Relaxed crystal structures

Li2TcO3 (C2/c), relaxed in r2SCAN:
{"group": "C2/c", "cell": {"a": 5.199, "b": 8.664, "c": 5.109, "beta": 111.8}, "sites": [["Li", "4e", 0, 0.2434, 0.25], ["Li", "4e", 0, 0.92, 0.25], ["Tc", "4e", 0, 0.5897, 0.25], ["O", "4c", 0.25, 0.25, 0], ["O", "8f", 0.2313, 0.4223, 0.5056]]}

LiMoO2 (C2/c), relaxed in r2SCAN:
{"group": "C2/c", "cell": {"a": 5.948, "b": 6.007, "c": 4.755, "beta": 120.87}, "sites": [["Li", "4e", 0, 0.1098, 0.25], ["Mo", "4e", 0, 0.5969, 0.25], ["O", "8f", 0.238, 0.1406, 0.7468]]}

Li2ReO3 (C2/c), relaxed in r2SCAN:
{"group": "C2/c", "cell": {"a": 5.249, "b": 8.614, "c": 4.706, "beta": 109.49}, "sites": [["Li", "4e", 0, 0.2369, 0.25], ["Li", "4e", 0, 0.9112, 0.25], ["Re", "4e", 0, 0.5749, 0.25], ["O", "4c", 0.25, 0.25, 0], ["O", "8f", 0.2501, 0.4134, 0.4999]]}

Li2TcO3 (C2/m), relaxed in r2SCAN:
{"group": "C2/m", "cell": {"a": 9.705, "b": 3.968, "c": 5.672, "beta": 107.69}, "sites": [["Tc", "4i", 0.0005, 0, 0.2262], ["Li", "4i", 0.3341, 0, 0.4153], ["Li", "4i", 0.3142, 0, 0.8983], ["O", "4i", 0.5021, 0, 0.2389], ["O", "4i", 0.1682, 0, 0.0878], ["O", "4i", 0.1441, 0, 0.5743]]}

Li2TcO3 (C2/m), relaxed in r2SCAN:
{"group": "C2/m", "cell": {"a": 4.871, "b": 9.243, "c": 4.87, "beta": 108.99}, "sites": [["Li", "8j", 0.2448, 0.1763, 0.2553], ["Tc", "4i", 0.2711, 0, 0.7723], ["O", "2a", 0, 0, 0], ["O", "2d", 0, 0.5, 0.5], ["O", "4g", 0, 0.3327, 0], ["O", "4h", 0, 0.1464, 0.5]]}
